Relaxed structures from a DFT study of gaseous WFCl2; name: dichlorofluorotungsten

They can include metastable forms and fragments. An ion may have rearranged or come apart. Learned potentials proposed many of the starting structures.

The neutral form of WFCl2 (2 Cl, 1 F and 1 W atoms, quartet), relaxed in ωB97X-D3(BJ):
4
pbc="F F F"
W 0.021 -0.087 0.006
F 0.443 -1.901 0.105
Cl -2.022 0.54 -0.711
Cl 1.559 1.449 0.6

The cation of WFCl2 (2 Cl, 1 F and 1 W atoms, charge +1, triplet), relaxed in ωB97X-D3(BJ):
4
pbc="F F F"
W 0.049 -0.183 0.01
F 0.473 -1.919 0.086
Cl -1.873 0.619 -0.622
Cl 1.351 1.483 0.526

The anion of WFCl2 (2 Cl, 1 F and 1 W atoms, charge -1, quintet), relaxed in ωB97X-D3(BJ):
4
pbc="F F F"
W 0.134 0.141 0.054
F 0.171 -1.827 -0.009
Cl -2.121 0.022 -0.774
Cl 1.815 1.665 0.729
